Relaxed structures: amorphous Ge42As22S27Te9

A learned potential made each cell by melting and quenching, and DFT then relaxed it at 0 K.

A cell of the glass, with its volume free (22 As, 42 Ge, 27 S and 9 Te atoms), relaxed in r2SCAN+rVV10:
100
Lattice="13.781 0 0 0 13.781 0 0 0 13.781" pbc="T T T"
Ge 1.065 7.227 0.08
As 6.277 13.587 0.533
As 9.42 4.314 0.574
Ge 0.838 10.76 0.636
Ge 5.83 5.571 0.744
As 3.384 2.303 0.944
As 6.601 2.285 0.995
Ge 9.77 0.635 1.165
Ge 1.044 1.815 1.47
Te 11.101 7.709 1.55
S 11.925 0.31 1.667
Ge 0.034 4.066 1.698
As 7.145 7.437 1.77
Ge 4.419 0.383 2.087
As 8.745 2.597 2.187
Ge 4.36 4.126 2.291
Ge 9.153 6.142 2.268
Ge 0.662 6.358 2.385
S 7.611 11.017 2.596
As 11.664 3.743 2.701
S 0.33 10.795 2.829
S 3.458 12.243 2.756
S 3.784 7.847 2.898
Ge 8.827 12.852 2.857
Ge 2.879 5.854 3.404
Ge 12.281 1.531 3.524
Ge 12.56 7.328 3.697
Ge 1.427 12.647 3.696
Ge 5.826 7.781 3.827
As 0.931 1.298 3.908
S 10.668 11.986 3.905
Ge 5.6 1.209 4.083
S 5.617 3.468 4.089
S 7.735 0.385 4.401
As 12.023 5.1 4.717
S 9.352 8.793 4.724
Ge 7.852 10.482 4.796
Te 9.446 5.335 4.893
As 5.474 9.996 4.892
Ge 11.785 9.283 5.345
S 6.351 6.29 5.432
Te 10.673 1.587 5.611
Ge 2.773 6.211 5.887
S 1.6 12.172 5.903
Ge 10.523 12.785 5.998
Te 1.238 8.373 6.137
As 4.651 0.782 6.33
Ge 13.191 2.334 6.427
Ge 8.281 12.017 6.658
Ge 9.145 7.485 6.774
Te 1.934 4.037 7.013
Ge 0.196 13.652 7.03
As 7.653 3.025 7.131
Ge 4.877 6.752 7.117
As 5.173 3.004 7.242
Ge 13.313 6.46 7.374
S 11.436 8.059 7.371
Te 5.217 9.33 7.404
As 12.264 11.869 7.414
Ge 6.496 13.453 7.559
Ge 2.472 9.723 8.246
S 8.619 10.468 8.294
As 8.151 1.148 8.618
Te 12.135 3.236 8.748
Te 8.094 4.869 8.958
As 1.379 0.141 9.238
S 5.439 12.314 9.205
As 11.309 13.162 9.262
Ge 5.677 5.856 9.359
As 4.607 2.148 9.487
Ge 2.002 4.516 9.644
Ge 0.885 6.772 9.639
S 2.881 7.866 9.59
Ge 0.569 2.464 9.92
Ge 9.743 11.424 9.999
S 0.141 10.507 10.13
As 6.838 1.887 10.518
Ge 13.412 12.727 10.524
As 4.269 4.278 10.64
S 10.411 9.379 10.836
Ge 6.418 13.301 10.964
Ge 6.33 7.281 11.385
S 6.719 9.48 11.469
Ge 12.545 9.514 11.578
Ge 13.509 7.267 11.802
S 12.159 5.461 11.89
As 8.361 12.142 11.955
S 0.186 2.209 12.139
S 8.379 6.648 12.054
Te 9.763 0.542 12.337
S 4.866 13.294 12.585
Ge 8.557 8.891 12.813
S 2.002 5.286 12.981
S 4.759 6.846 12.961
Ge 13.097 13.211 12.987
Ge 13.703 4.278 13.058
As 7.244 4.051 13.162
S 12.447 10.741 13.523
S 1.552 12.647 13.582
S 2.236 9.168 13.658

A cell of the glass, with its volume free (22 As, 42 Ge, 27 S and 9 Te atoms), relaxed in r2SCAN+rVV10:
100
Lattice="13.6374 0 0 0 13.6374 0 0 0 13.6374" pbc="T T T"
Te 5.629 4.275 0.151
Ge 2.005 12.84 0.245
Ge 13.518 2.468 0.365
Ge 0.015 7.011 0.587
S 5.813 12.272 0.846
Ge 13.527 11.797 0.884
As 11.481 1.18 0.959
Ge 7.724 5.405 1.326
Te 1.228 9.586 1.644
Ge 11.15 10.12 1.615
S 8.815 10.15 1.664
As 7.385 1.388 2.026
As 3.324 0.005 2.211
S 0.972 3.012 2.237
Ge 5.853 8.542 2.163
S 4.002 7.262 2.403
Ge 8.668 3.44 2.512
S 13.144 6.098 2.588
As 12.616 13.348 2.608
As 11.094 2.926 2.728
Ge 10.881 6.433 2.73
Ge 5.784 11.059 2.751
Ge 1.161 0.913 3.038
As 9.102 13.581 2.997
As 7.457 6.991 3.322
Te 4.169 3.359 3.557
S 11.153 8.683 3.614
Ge 8.902 9.024 3.583
As 3.499 11.562 3.598
Ge 6.316 2.039 4.18
Ge 5.024 5.995 4.175
Ge 7.5 12.217 4.317
As 10.675 1.258 4.5
As 7.697 4.023 4.752
Ge 1.863 4.903 5.092
As 10.999 5.49 5.109
S 1.105 1.605 5.183
S 11.406 11.683 5.441
As 7.962 10.156 5.614
Ge 4.334 12.675 5.64
Ge 9.789 3.346 5.736
Te 3.045 7.334 5.681
As 6.46 0.206 5.869
Ge 13.316 6.06 5.987
Ge 2.314 0.167 6.396
S 13.231 8.336 6.394
S 1.078 11.917 6.364
Ge 10.034 10.605 6.878
S 4.455 10.809 6.936
S 7.777 7.061 6.965
Ge 12.715 12.614 6.971
S 2.187 3.849 7.142
Ge 9.993 6.521 7.113
S 5.798 3.969 7.374
S 12.232 1.135 7.453
Ge 11.358 8.557 7.597
S 12.712 5.197 7.985
As 4.154 7.157 8.05
As 9.587 4.294 8.17
Ge 3.854 4.755 8.237
Ge 9.878 0.858 8.282
Ge 7.331 5.325 8.345
Ge 7.354 10.067 8.807
As 10.044 11.988 8.937
Te 2.431 0.475 8.974
S 12.313 11.752 9.022
Ge 4.026 10.831 9.205
S 7.007 12.394 9.161
S 1.914 9.878 9.36
Ge 2.22 7.626 9.493
Ge 0.106 6.254 9.715
Ge 12.81 0.787 9.895
Ge 4.378 1.966 9.895
S 5.453 9.193 9.852
Ge 12.076 8.106 9.962
As 6.805 1.867 10.234
S 3.57 4.001 10.377
S 10.303 6.679 10.365
S 10.613 1.256 10.471
Ge 10.802 4.37 10.47
As 6.515 6.09 10.517
Ge 13.344 3.916 10.736
As 9.148 9.661 10.69
Ge 5.436 12.274 10.768
Ge 7.046 3.965 11.586
Ge 8.299 7.466 11.682
As 5.18 0.841 11.914
Te 2.886 7.245 12.025
Ge 12.888 9.514 11.98
S 2.81 11.411 12.31
Te 1.627 1.346 12.44
As 9.354 3.812 12.424
Te 8.966 11.595 12.426
S 12.484 11.695 12.463
Ge 1.689 9.459 12.677
Ge 6.466 11.061 12.704
S 12.989 4.403 13.006
Te 5.914 8.573 13.18
As 9.43 6.048 13.392
S 11.66 8.381 13.601

A cell of the glass, with its volume free (22 As, 42 Ge, 27 S and 9 Te atoms), relaxed in r2SCAN+rVV10:
100
Lattice="13.6898 0 0 0 13.6898 0 0 0 13.6898" pbc="T T T"
Te 12.099 12.15 0.043
Ge 1.361 0.189 0.429
As 9.88 1.967 0.574
Ge 6.566 5.456 0.881
S 0.573 2.468 1.27
As 8.888 6.15 1.3
As 4.606 6.898 1.49
As 6.271 3.108 1.588
S 0.994 6.077 1.644
Ge 2.092 4.163 1.666
Te 11.818 8.356 1.686
Te 1.985 9.407 1.673
Ge 4.176 10.837 1.674
Ge 5.81 9.01 1.811
Ge 8.685 10.827 2
As 7.138 12.732 2.034
Ge 9.625 3.944 2.106
Ge 11.004 11.605 2.364
Ge 8.754 0.889 2.473
S 11.682 4.327 3.018
Te 0.516 11.95 3.114
Ge 7.636 9.136 3.437
S 3.934 0.748 3.483
As 7.803 2.938 3.508
As 10.812 0.11 3.562
S 3.136 3.998 3.611
Ge 11.756 6.517 3.567
Ge 8.222 6.755 3.655
Ge 3.948 6.134 3.773
Ge 12.381 10.08 3.797
Ge 4.196 12.231 3.901
Ge 6.608 12.161 4.394
S 0.643 1.764 4.519
Ge 13.082 13.573 4.922
S 10.079 6.971 4.985
As 2.3 7.657 4.996
Ge 2.467 0.674 5.215
Ge 13.612 6.842 5.214
Te 6.103 5.651 5.265
S 7.021 10.156 5.34
Ge 9.898 13.031 5.687
S 7.68 13.648 5.739
As 2.541 11.95 5.755
S 13.297 4.9 6.402
As 10.254 10.748 6.572
As 12.753 10.952 6.562
Ge 13.144 8.52 7.011
S 10.706 0.986 7.15
S 3.244 1.463 7.151
Ge 8.815 4.767 7.173
As 2.758 6.691 7.236
As 4.892 4.184 7.385
Ge 13.133 0.46 7.58
Ge 4.087 13.041 7.64
As 6.974 2.939 7.742
As 4.755 8.103 7.653
S 11.317 7.65 8.088
Ge 12.355 5.634 8.266
Ge 6.599 0.251 8.404
S 7.992 6.434 8.53
Ge 5.777 6.069 8.672
As 1.244 7.981 8.734
Ge 10.58 11.779 8.845
As 13.001 11.989 8.891
Ge 9.34 0.26 8.99
S 13.631 2.374 8.985
S 10.668 4.426 9.149
Te 6.647 10.705 9.599
S 0.276 6.164 9.74
Ge 4.337 9.449 9.741
S 2.733 13.051 9.758
Ge 11.838 2.73 10.149
Ge 6.672 3.247 10.165
S 10.115 10.12 10.323
Ge 12.026 8.556 10.482
S 5.887 1.103 10.573
S 10.569 1.06 10.778
Ge 3.449 1.455 10.766
As 5.098 5.054 10.794
Ge 3.099 11.191 11.022
S 10.619 7.229 11.694
S 1.136 10.32 11.702
As 8.433 3.898 11.797
S 0.589 0.886 11.967
As 1.99 4.657 11.989
Te 4.476 8.157 12.027
S 12.072 3.783 12.181
As 7.005 5.873 12.169
Ge 6.744 11.344 12.152
S 8.503 12.722 12.187
Ge 9.981 10.951 12.567
Ge 0.397 2.949 12.705
Ge 2.028 8.594 12.892
Ge 0.627 6.499 13.083
Ge 4.46 11.848 13.054
Te 4.039 0.721 13.381
As 7.635 2.162 13.365
Ge 11.783 6.222 13.356
S 3.467 4.071 13.592
Te 7.798 9.302 13.626

A cell of the glass, with its volume free (22 As, 42 Ge, 27 S and 9 Te atoms), relaxed in r2SCAN+rVV10:
100
Lattice="13.6905 0 0 0 13.6905 0 0 0 13.6905" pbc="T T T"
Ge 8.982 0.28 0.147
As 8.287 2.722 0.178
Ge 7.818 10.198 0.501
Ge 6.689 6.811 0.706
As 3.393 1.545 0.778
Ge 1.094 9.603 0.762
Te 6.854 12.581 0.836
S 2.982 6.687 0.923
As 5.722 9.056 1.124
Ge 11.214 13.332 1.093
S 1.845 3.144 1.413
S 8.806 6.754 1.407
Ge 13.117 1.389 1.506
S 0.829 13.205 1.503
Ge 1.038 5.874 1.863
S 5.533 5.457 2.127
Te 13.093 8.213 2.277
Te 9.599 9.608 2.396
S 2.553 10.083 2.433
Ge 8.609 3.041 2.616
As 4.656 1.747 2.872
S 7.95 1.049 3.338
S 10.702 3.371 3.277
Te 10.685 11.995 3.317
Ge 7.041 4.698 3.593
Ge 6.564 11.118 3.794
Ge 4.98 13.169 3.777
Ge 1.349 8.922 3.913
S 0.568 1.645 4.181
S 2.704 7.166 4.388
S 2.763 12.719 4.381
Ge 11.158 1.423 4.603
Ge 0.07 3.853 4.722
As 7.586 6.855 4.705
Ge 2.758 1.472 4.886
As 5.567 3.766 5.349
Ge 8.829 1.025 5.452
S 5.062 10.06 5.518
Te 9.837 5.962 5.746
Ge 7.467 12.652 5.707
S 5.498 0.109 5.961
S 1.968 4.063 6.104
Ge 1.116 10.177 6.052
Ge 3.275 11.346 6.14
Ge 1.807 6.254 6.244
S 10.702 9.478 6.241
As 5.805 6.066 6.31
S 13.511 12.028 6.253
S 12.194 2.616 6.443
S 13.343 6.894 6.394
Ge 7.352 2.627 6.589
Ge 10.425 11.648 7.028
Ge 2.768 0.83 7.463
Ge 9.77 7.958 7.545
Ge 8.769 4.374 7.551
Ge 0.505 8.54 7.741
Ge 5.577 10.023 7.961
Ge 10.854 3.146 8.187
Te 7.79 11.706 8.16
As 4.181 2.694 8.376
Te 2.774 7.408 8.393
As 3.752 12.27 8.375
As 6.332 1.475 8.538
As 6.871 5.692 8.482
As 7.468 8.067 8.536
Ge 0.179 12.369 8.478
S 10.117 1.048 8.62
As 0.569 1.063 8.717
S 11.022 7.398 9.308
Ge 12.527 9.033 9.513
As 1.935 10.924 9.456
Te 11.549 11.486 9.587
S 12.077 3.972 9.89
As 7.134 2.821 10.484
Ge 9.305 1.517 10.673
Ge 3.608 2.191 10.694
S 5.315 9.271 10.799
Ge 1.544 0.8 10.93
Ge 7.309 8.245 11.097
Ge 0.792 6.753 11.366
Ge 11.341 2.678 11.603
S 13.168 8.746 11.598
S 8.969 13.263 11.646
Te 9.354 5.64 11.677
Ge 1.799 12.109 11.657
As 3.238 4.322 11.829
As 5.651 1.397 11.888
As 6.772 5.974 12.034
As 9.06 9.55 12.175
As 13.458 1.695 12.534
S 3.789 11.781 12.723
Ge 4.294 9.544 12.806
Ge 1.171 3.707 13.019
Ge 2.304 8.034 12.973
S 11.757 11.734 13.226
As 4.91 3.245 13.415
S 13.552 5.552 13.358
As 10.385 4.008 13.512
Ge 10.295 7.702 13.48
Ge 0.255 11.738 13.613

A cell of the glass, with its volume free (22 As, 42 Ge, 27 S and 9 Te atoms), relaxed in r2SCAN+rVV10:
100
Lattice="13.6114 0 0 0 13.6114 0 0 0 13.6114" pbc="T T T"
Ge 12.545 8.779 0.06
Ge 0.946 10.711 0.139
Ge 4.894 5.334 0.445
Te 4.22 12.115 0.954
Ge 8.696 1.012 1.116
Te 8.584 8.058 1.12
S 0.499 2.284 1.229
Ge 7.895 3.359 1.583
Te 5.281 2.739 1.685
Ge 4.017 9.035 1.682
S 1.699 9.172 1.713
Ge 12.277 0.998 1.907
Ge 6.632 11.7 2.109
Ge 1.796 0.441 2.196
S 11.455 4.572 2.244
S 13.371 12.651 2.255
Ge 13.53 5.574 2.43
As 12.413 7.866 2.46
Te 4.263 6.428 2.826
Ge 8.27 13.255 3.187
As 10.064 7.943 3.26
S 6.363 9.924 3.398
S 9.702 11.582 3.634
Ge 10.121 5.533 3.777
Ge 6.888 6.633 3.758
S 11.514 1.715 3.857
As 7.981 4.305 3.871
S 4.748 13.466 4.232
S 1.559 1.572 4.263
Ge 13.179 9.261 4.359
S 2.114 11.6 4.689
Ge 13.488 11.817 4.711
Ge 8.288 10.043 4.797
As 8.277 1.208 5.117
As 0.155 5.653 5.07
Ge 12.998 0.777 5.31
Te 4.612 3.367 5.258
Ge 2.823 13.604 5.374
As 1.298 7.798 5.483
Ge 5.892 1.154 5.666
Ge 11.416 5.723 5.943
As 11.186 9.431 5.949
Ge 6.393 6.229 6.214
S 7.288 11.451 6.459
As 1.352 4.293 6.773
S 5.591 8.336 6.831
Ge 13.035 2.731 6.914
Ge 8.688 13.121 6.851
As 11.179 13.07 6.93
S 11.044 3.799 7.057
As 12.594 11.122 7.056
S 8.405 6.427 7.221
As 2.911 0.868 7.649
As 5.127 4.5 7.566
As 11.442 7.625 7.577
Ge 7.904 8.818 7.568
As 5.204 0.001 7.718
Ge 0.307 7.629 7.747
As 7.222 3.208 7.949
S 2.557 10.587 8.437
S 0.762 5.559 8.556
S 13.351 1.865 8.959
Ge 4.786 7.835 9.065
Ge 1.728 12.679 9.14
Ge 8.272 0.174 9.184
Ge 11.739 0.305 9.169
As 6.208 1.474 9.448
Ge 1.173 9.208 9.512
S 6.526 9.144 9.84
Ge 5.923 11.392 9.79
Ge 7.895 4.466 9.942
S 9.971 1.406 10.006
Te 12.318 10.152 10.026
S 8.221 11.751 10.114
As 10.25 5.36 10.241
S 6.143 5.902 10.341
S 3.54 2.728 10.377
Te 9.396 7.781 10.82
As 12.994 12.558 10.856
Ge 2.62 4.742 10.996
S 3.137 12.81 11.015
S 0.365 3.779 11.489
S 7.59 3.098 11.713
Ge 1.763 9.056 11.947
Ge 2.986 1.248 11.983
Ge 7.095 6.914 12.258
S 0.278 7.286 12.392
Ge 5.537 10.965 12.415
Ge 0.451 1.636 12.484
Te 4.283 8.398 12.539
As 10.668 4.849 12.687
As 7.459 0.073 12.812
Te 10.998 12.276 12.768
Ge 8.208 4.746 13.138
Ge 10.542 7.312 13.155
Ge 5.099 0.84 13.419
S 2.757 4.608 13.444
Ge 0.415 5.105 13.433
As 10.894 1.141 13.499
As 7.768 11.291 13.582

A cell of the glass, with its volume free (22 As, 42 Ge, 27 S and 9 Te atoms), relaxed in r2SCAN+rVV10:
100
Lattice="13.743 0 0 0 13.743 0 0 0 13.743" pbc="T T T"
Ge 11.46 10.632 0.445
Ge 13.633 0.716 0.528
Ge 8.277 12.655 0.584
Ge 5.691 8.719 0.775
Ge 8.438 1.306 0.968
S 4.049 4.005 1.042
Ge 9.242 5.043 1.073
As 5.959 12.171 1.339
S 4.345 7.12 1.464
Ge 3.02 2.094 1.616
Te 11.758 6.223 1.724
S 13.345 10.532 1.678
As 10.594 2.109 1.84
Te 0.542 2.813 1.863
As 9.852 11.668 2.125
Ge 13.677 12.683 2.29
As 6.45 10.15 2.602
Ge 5.396 5.491 2.788
As 7.109 1.982 2.879
Te 7.966 6.307 3.048
Te 2.364 12.126 2.966
Ge 10.555 0.094 3.218
Ge 5.881 13.637 3.322
Ge 3.508 0.632 3.566
Ge 8.822 9.838 3.609
S 12.565 13.486 4.131
Ge 10.839 6.852 4.266
Te 1.529 8.379 4.292
As 8.646 1.084 4.613
Te 11.816 4.363 4.602
S 2.069 4.654 4.673
As 4.719 10.211 4.935
S 5.311 2.97 5.145
As 5.091 6.689 5.087
S 12.076 10.202 5.144
Ge 12.843 8.061 5.295
Ge 6.243 12.142 5.29
S 8.386 11.331 5.433
S 2.366 1.112 5.458
Ge 9.694 3.144 5.481
Ge 2.701 6.582 5.703
As 6.544 8.632 5.661
Ge 3.196 3.136 5.9
Ge 5.722 4.763 6.482
Ge 8.159 4.684 6.826
Ge 10.604 9.994 6.913
S 10.528 1.696 7.033
S 9.01 6.788 6.985
As 3.692 9.461 7.202
S 5.686 13.194 7.168
Ge 13.23 3.752 7.373
Te 0.798 11.71 7.41
S 10.822 12.187 7.775
Te 13.076 8.065 7.943
As 5.923 9.06 8.032
As 3.904 4.088 8.073
Ge 7.799 13.088 8.12
As 2.897 6.321 8.156
S 11.445 4.758 8.548
S 0.395 1.96 8.612
Ge 0.529 5.763 8.564
Ge 10.162 3 8.771
S 8.062 3.734 8.864
Ge 2.67 10.825 8.926
As 6.155 6.82 8.993
Ge 12.608 12.159 9.069
Ge 8.597 7.15 9.224
Ge 7.362 10.737 9.356
S 9.066 9.319 9.746
S 7.062 0.685 9.848
Ge 12.932 0.716 9.994
S 3.747 0.913 10.114
S 1.909 9.069 10.253
Ge 3.346 12.517 10.58
As 10.792 1.789 10.707
S 12.273 10.653 10.679
As 10.031 5.923 10.984
Ge 0.111 5.882 11.068
As 11.938 7.489 11.218
Ge 8.675 0.613 11.348
Ge 5.444 7.089 11.324
S 5.401 4.878 11.73
Te 5.463 11.305 11.685
Ge 3.253 8.175 11.824
Ge 2.768 1.907 11.926
S 13.465 3.803 11.872
S 1.558 12.221 11.905
Ge 0.698 0.566 11.955
As 9.003 12.062 12.05
Ge 11.585 12.2 12.24
Ge 11.258 3.613 12.458
Ge 3.367 4.39 12.622
As 7.164 8.461 12.556
S 7.886 2.225 12.746
As 1.837 6.39 12.813
As 9.03 6.964 13.079
As 3.882 10 13.381
Ge 11.199 8.102 13.607
S 3.636 0.74 13.692
S 11.492 1.273 13.685
